Relaxed structures: P-3m1 Sb2Te(0001) on P6/mmm BaAg5(0001)

7 cells of Sb2Te(0001) on 4 of BaAg5(0001), with [1-540] along [11-20]; the film is strained by +2.0% and +2.0% in the plane and −2.9% along its normal. The learned potential PET-MAD placed the film on the substrate, for up to three pairs of terminations. DFT then relaxed up to 6 Å on each side of the interface, with the rest of the substrate held and the rest of the film rigid, and the same atoms of each slab alone.

The interface (60 Ag, 12 Ba, 42 Sb and 21 Te atoms), relaxed in r2SCAN+rVV10:
135
Lattice="11.6499 0 0 -5.8249 10.0891 0 0 0 43.2" pbc="T T F"
Ag 2.908 0.004 7.382
Ag 8.733 0.004 7.382
Ag 1.451 2.524 7.381
Ag 4.365 2.525 7.382
Ag 7.276 2.524 7.381
Ag 10.19 2.525 7.382
Ag -0.004 5.048 7.382
Ag 5.821 5.048 7.382
Ag -1.461 7.569 7.381
Ag 1.453 7.57 7.382
Ag 4.364 7.569 7.381
Ag 7.278 7.57 7.382
Ba 0.001 0.001 9.478
Ba 5.826 0.001 9.478
Ba -2.912 5.046 9.478
Ba 2.913 5.046 9.478
Ag 2.913 1.686 9.627
Ag 8.738 1.686 9.627
Ag 0.004 3.367 9.627
Ag 5.829 3.367 9.627
Ag 0.001 6.73 9.627
Ag 5.826 6.73 9.627
Ag -2.908 8.412 9.627
Ag 2.917 8.412 9.627
Ag 2.913 0 11.877
Ag 8.737 0 11.877
Ag -1.456 2.522 11.877
Ag 1.456 2.522 11.877
Ag 4.369 2.522 11.877
Ag 7.281 2.522 11.877
Ag 0 5.045 11.877
Ag 5.825 5.045 11.877
Ag -4.369 7.567 11.877
Ag -1.456 7.567 11.877
Ag 1.456 7.567 11.877
Ag 4.369 7.567 11.877
Ba 5.838 0.002 14.027
Ba 0.006 0.016 14.119
Ba -2.911 5.05 14.144
Ba 2.912 5.051 14.097
Ag 2.924 1.713 14.175
Ag 8.706 1.705 14.161
Ag 5.837 3.344 14.183
Ag 0.023 3.366 14.159
Ag -0.033 6.736 14.164
Ag 5.794 6.732 14.156
Ag -2.862 8.417 14.159
Ag 2.941 8.403 14.152
Ag 2.787 0.048 16.428
Ag 8.723 0.052 16.393
Ag 1.453 2.544 16.442
Ag 0.029 5.003 16.442
Ag 1.479 7.541 16.362
Ag -4.365 7.587 16.367
Ag 4.436 7.662 16.445
Ag -1.457 2.547 16.451
Ag 4.369 2.573 16.477
Ag 7.299 2.558 16.475
Ag 5.941 5.05 16.456
Ag -1.525 7.454 16.455
Ba -0.228 9.956 18.247
Ba 3.254 5.285 18.553
Ag 2.717 8.564 18.635
Ba 11.486 0.146 18.668
Ag 0.2 6.638 18.658
Ag 6.09 6.899 18.743
Ag -3.084 8.369 18.697
Ag 8.408 1.5 18.846
Ag 2.883 1.908 18.806
Ba -2.715 4.943 18.778
Ag 5.873 3.173 18.867
Ag 0.387 3.531 18.866
Sb 10.121 2.424 21.136
Sb 6.512 5.245 21.082
Sb 3.486 8.166 21.222
Sb -3.729 9.568 21.191
Sb 6.055 1.098 21.32
Sb 2.518 3.581 21.307
Sb -0.584 6.742 21.291
Sb 11.068 0.043 22.602
Sb 4.194 5.707 22.698
Sb -3.169 7.151 22.655
Sb 7.667 2.973 22.752
Sb 0.134 4.295 22.797
Sb 1.052 8.736 22.762
Sb 3.579 1.396 22.862
Sb 8.482 0.489 24.898
Sb 0.99 1.914 24.925
Sb 5.168 3.355 24.926
Sb -2.328 4.797 24.949
Sb 1.806 6.234 24.927
Sb 5.981 7.67 24.898
Sb -1.524 9.082 24.911
Sb 5.989 0.957 26.415
Sb 10.149 2.398 26.415
Sb 2.66 3.84 26.415
Sb 6.821 5.281 26.415
Sb -0.668 6.722 26.415
Sb 3.492 8.164 26.415
Sb -3.997 9.605 26.415
Te 3.495 1.438 28.866
Te 7.655 2.879 28.866
Te 0.166 4.32 28.866
Te 4.327 5.762 28.866
Te -3.162 7.203 28.866
Te 0.998 8.644 28.866
Te 5.159 10.086 28.866
Sb 8.487 0.478 30.51
Sb 0.998 1.919 30.51
Sb 5.158 3.361 30.51
Sb -2.331 4.802 30.51
Sb 1.83 6.243 30.51
Sb 5.99 7.685 30.51
Sb -1.499 9.126 30.51
Te 5.992 0.961 32.393
Te 10.152 2.402 32.393
Te 2.663 3.844 32.393
Te 6.824 5.285 32.393
Te -0.666 6.726 32.393
Te 3.495 8.168 32.393
Te -3.994 9.609 32.393
Sb 10.985 0.004 34.324
Sb 3.496 1.445 34.324
Sb 7.657 2.886 34.324
Sb 0.167 4.327 34.324
Sb 4.328 5.769 34.324
Sb -3.161 7.21 34.324
Sb 1 8.651 34.324
Te 8.488 0.481 35.959
Te 0.998 1.923 35.959
Te 5.159 3.364 35.959
Te -2.33 4.805 35.959
Te 1.831 6.247 35.959
Te 5.991 7.688 35.959
Te -1.498 9.129 35.959

The strained slab of P-3m1 Sb2Te(0001) alone (42 Sb and 21 Te atoms), relaxed in r2SCAN+rVV10:
63
Lattice="11.6499 0 0 -5.8249 10.0891 0 0 0 28" pbc="T T F"
Sb 6.024 0.993 6.568
Sb 10.184 2.436 6.569
Sb 2.695 3.876 6.569
Sb 6.856 5.318 6.569
Sb -0.634 6.76 6.569
Sb 3.528 8.2 6.569
Sb -3.963 9.641 6.57
Sb 11.018 0.034 8.064
Sb 3.53 1.474 8.064
Sb 7.69 2.916 8.064
Sb 0.202 4.358 8.064
Sb 4.362 5.798 8.064
Sb -3.127 7.24 8.065
Sb 1.034 8.681 8.064
Sb 8.508 0.504 10.358
Sb 1.019 1.945 10.358
Sb 5.18 3.386 10.358
Sb -2.309 4.827 10.358
Sb 1.852 6.269 10.358
Sb 6.012 7.71 10.358
Sb -1.477 9.151 10.358
Sb 6.016 0.988 11.838
Sb 10.177 2.429 11.838
Sb 2.688 3.871 11.838
Sb 6.848 5.312 11.838
Sb -0.641 6.753 11.838
Sb 3.52 8.195 11.838
Sb -3.969 9.636 11.838
Te 11.012 0.027 14.289
Te 3.522 1.469 14.289
Te 7.683 2.91 14.289
Te 0.194 4.351 14.289
Te 4.354 5.793 14.289
Te -3.135 7.234 14.289
Te 1.026 8.675 14.289
Sb 8.514 0.509 15.933
Sb 1.025 1.95 15.933
Sb 5.186 3.392 15.933
Sb -2.303 4.833 15.933
Sb 1.857 6.274 15.933
Sb 6.018 7.715 15.933
Sb -1.471 9.157 15.933
Te 6.019 0.992 17.816
Te 10.18 2.433 17.816
Te 2.691 3.875 17.816
Te 6.851 5.316 17.816
Te -0.638 6.757 17.816
Te 3.523 8.198 17.816
Te -3.967 9.64 17.816
Sb 11.013 0.035 19.747
Sb 3.524 1.476 19.747
Sb 7.684 2.917 19.747
Sb 0.195 4.358 19.747
Sb 4.356 5.8 19.747
Sb -3.133 7.241 19.747
Sb 1.027 8.682 19.747
Te 8.515 0.512 21.382
Te 1.026 1.954 21.382
Te 5.187 3.395 21.382
Te -2.303 4.836 21.382
Te 1.858 6.277 21.382
Te 6.019 7.719 21.382
Te -1.47 9.16 21.382

The interface (60 Ag, 12 Ba, 42 Sb and 21 Te atoms), relaxed in r2SCAN+rVV10:
135
Lattice="11.6499 0 0 -5.8249 10.0891 0 0 0 43.2" pbc="T T F"
Ag 2.908 0.004 7.269
Ag 8.733 0.004 7.269
Ag 1.451 2.524 7.267
Ag 4.365 2.525 7.268
Ag 7.276 2.524 7.267
Ag 10.19 2.525 7.268
Ag -0.004 5.048 7.269
Ag 5.821 5.048 7.269
Ag -1.461 7.569 7.267
Ag 1.453 7.57 7.268
Ag 4.364 7.569 7.267
Ag 7.278 7.57 7.268
Ba 0.001 0.001 9.364
Ba 5.826 0.001 9.364
Ba -2.912 5.046 9.364
Ba 2.913 5.046 9.364
Ag 2.913 1.686 9.514
Ag 8.738 1.686 9.514
Ag 0.004 3.367 9.514
Ag 5.829 3.367 9.514
Ag 0.001 6.73 9.514
Ag 5.826 6.73 9.514
Ag -2.908 8.412 9.514
Ag 2.917 8.412 9.514
Ag 2.913 0 11.764
Ag 8.737 0 11.764
Ag -1.456 2.522 11.764
Ag 1.456 2.522 11.764
Ag 4.369 2.522 11.764
Ag 7.281 2.522 11.764
Ag 0 5.045 11.764
Ag 5.825 5.045 11.764
Ag -4.369 7.567 11.764
Ag -1.456 7.567 11.764
Ag 1.456 7.567 11.764
Ag 4.369 7.567 11.764
Ba -0.002 0.001 13.99
Ba 5.826 0.01 13.989
Ag 8.717 1.702 14.035
Ag 0.03 3.349 14.049
Ag 5.838 3.366 14.045
Ba 2.909 5.041 14.041
Ba -2.91 5.054 13.997
Ag 2.929 8.385 14.042
Ag 2.881 1.682 14.061
Ag 5.819 6.736 14.055
Ag -0.029 6.762 14.056
Ag -2.89 8.402 14.074
Ag 4.343 2.522 16.299
Ag 7.23 2.492 16.277
Ag -1.469 2.6 16.278
Ag 0.014 5.084 16.296
Ag 1.507 7.479 16.348
Ag 4.39 7.541 16.308
Ag 2.975 10.063 16.261
Ag 1.514 2.614 16.377
Ag 5.736 5.054 16.363
Ag -1.483 7.541 16.367
Ag -4.381 7.597 16.36
Ag -2.884 10.087 16.362
Ba 0.131 0.367 18.49
Ag 8.718 1.666 18.451
Ba 8.366 4.977 18.517
Ba 0.223 9.788 18.458
Ag 5.739 3.005 18.604
Ag -0.232 3.627 18.587
Ag 3.268 8.529 18.595
Ag 3.224 1.584 18.707
Ag -0.27 6.511 18.715
Ag 5.773 7.077 18.716
Ag -2.914 8.404 18.7
Ba 2.927 5.062 18.807
Te 1.158 2.93 20.985
Te 5.668 4.584 20.997
Te 1.972 7.677 20.989
Te 8.779 1.713 21.179
Te 4.423 0.35 21.257
Te -1.892 6.153 21.268
Te 6.304 8.702 21.253
Sb 6.255 2.241 22.845
Sb -1.171 3.643 22.844
Sb 3.763 9.361 22.842
Sb 2.007 0.705 22.963
Sb 2.938 5.085 23.013
Sb 7.203 6.445 22.963
Sb -0.376 8.102 22.956
Te -0.434 1.224 24.735
Te 3.744 2.727 24.681
Te 0.506 5.575 24.684
Te 4.594 6.968 24.696
Te 1.303 9.936 24.744
Te 7.957 4.083 24.754
Te -2.889 8.445 24.768
Sb 4.609 0.287 26.676
Sb 8.77 1.728 26.676
Sb 1.281 3.169 26.676
Sb 5.441 4.611 26.676
Sb -2.048 6.052 26.676
Sb 2.113 7.493 26.676
Sb 6.274 8.934 26.676
Te 2.115 0.767 28.321
Te 6.275 2.209 28.321
Te -1.214 3.65 28.321
Te 2.947 5.091 28.321
Te 7.107 6.532 28.321
Te -0.382 7.974 28.321
Te 3.779 9.415 28.321
Sb -0.381 1.247 30.772
Sb 3.78 2.688 30.772
Sb 7.94 4.129 30.772
Sb 0.451 5.57 30.772
Sb 4.612 7.012 30.772
Sb -2.877 8.453 30.772
Sb 1.283 9.894 30.772
Sb 4.608 0.283 32.242
Sb 8.769 1.725 32.242
Sb 1.279 3.166 32.242
Sb 5.44 4.607 32.242
Sb -2.049 6.049 32.242
Sb 2.111 7.49 32.242
Sb 6.272 8.931 32.242
Sb 2.121 0.774 34.509
Sb 6.282 2.215 34.509
Sb -1.207 3.657 34.509
Sb 2.953 5.098 34.509
Sb 7.114 6.539 34.509
Sb -0.375 7.981 34.509
Sb 3.786 9.422 34.509
Sb -0.376 1.251 35.983
Sb 3.785 2.692 35.983
Sb 7.946 4.134 35.983
Sb 0.457 5.575 35.983
Sb 4.617 7.016 35.983
Sb -2.872 8.458 35.983
Sb 1.289 9.899 35.983

The strained slab of P-3m1 Sb2Te(0001) alone (42 Sb and 21 Te atoms), relaxed in r2SCAN+rVV10:
63
Lattice="11.6499 0 0 -5.8249 10.0891 0 0 0 28" pbc="T T F"
Te 4.612 0.28 6.628
Te 8.773 1.721 6.628
Te 1.283 3.163 6.628
Te 5.444 4.604 6.628
Te -2.045 6.045 6.628
Te 2.116 7.487 6.628
Te 6.276 8.928 6.628
Sb 2.116 0.762 8.26
Sb 6.277 2.203 8.26
Sb -1.212 3.645 8.26
Sb 2.948 5.086 8.26
Sb 7.109 6.527 8.26
Sb -0.38 7.969 8.26
Sb 3.78 9.41 8.26
Te -0.384 1.242 10.183
Te 3.777 2.684 10.183
Te 7.937 4.125 10.183
Te 0.448 5.566 10.183
Te 4.609 7.008 10.183
Te -2.881 8.449 10.183
Te 1.28 9.89 10.183
Sb 4.607 0.279 12.065
Sb 8.768 1.721 12.065
Sb 1.278 3.162 12.065
Sb 5.439 4.603 12.065
Sb -2.05 6.045 12.065
Sb 2.111 7.486 12.065
Sb 6.271 8.927 12.065
Te 2.112 0.76 13.71
Te 6.273 2.201 13.71
Te -1.216 3.643 13.71
Te 2.944 5.084 13.71
Te 7.105 6.525 13.71
Te -0.384 7.967 13.71
Te 3.776 9.408 13.71
Sb -0.383 1.239 16.161
Sb 3.777 2.681 16.161
Sb 7.938 4.122 16.161
Sb 0.449 5.563 16.161
Sb 4.609 7.005 16.161
Sb -2.88 8.446 16.161
Sb 1.281 9.887 16.161
Sb 4.606 0.276 17.631
Sb 8.766 1.718 17.631
Sb 1.277 3.159 17.631
Sb 5.438 4.6 17.631
Sb -2.052 6.041 17.631
Sb 2.109 7.483 17.631
Sb 6.27 8.924 17.631
Sb 2.119 0.767 19.898
Sb 6.28 2.208 19.898
Sb -1.21 3.649 19.898
Sb 2.951 5.091 19.898
Sb 7.112 6.532 19.898
Sb -0.377 7.973 19.898
Sb 3.783 9.415 19.898
Sb -0.378 1.244 21.372
Sb 3.783 2.685 21.372
Sb 7.944 4.127 21.372
Sb 0.454 5.568 21.372
Sb 4.615 7.009 21.372
Sb -2.874 8.45 21.372
Sb 1.286 9.892 21.372
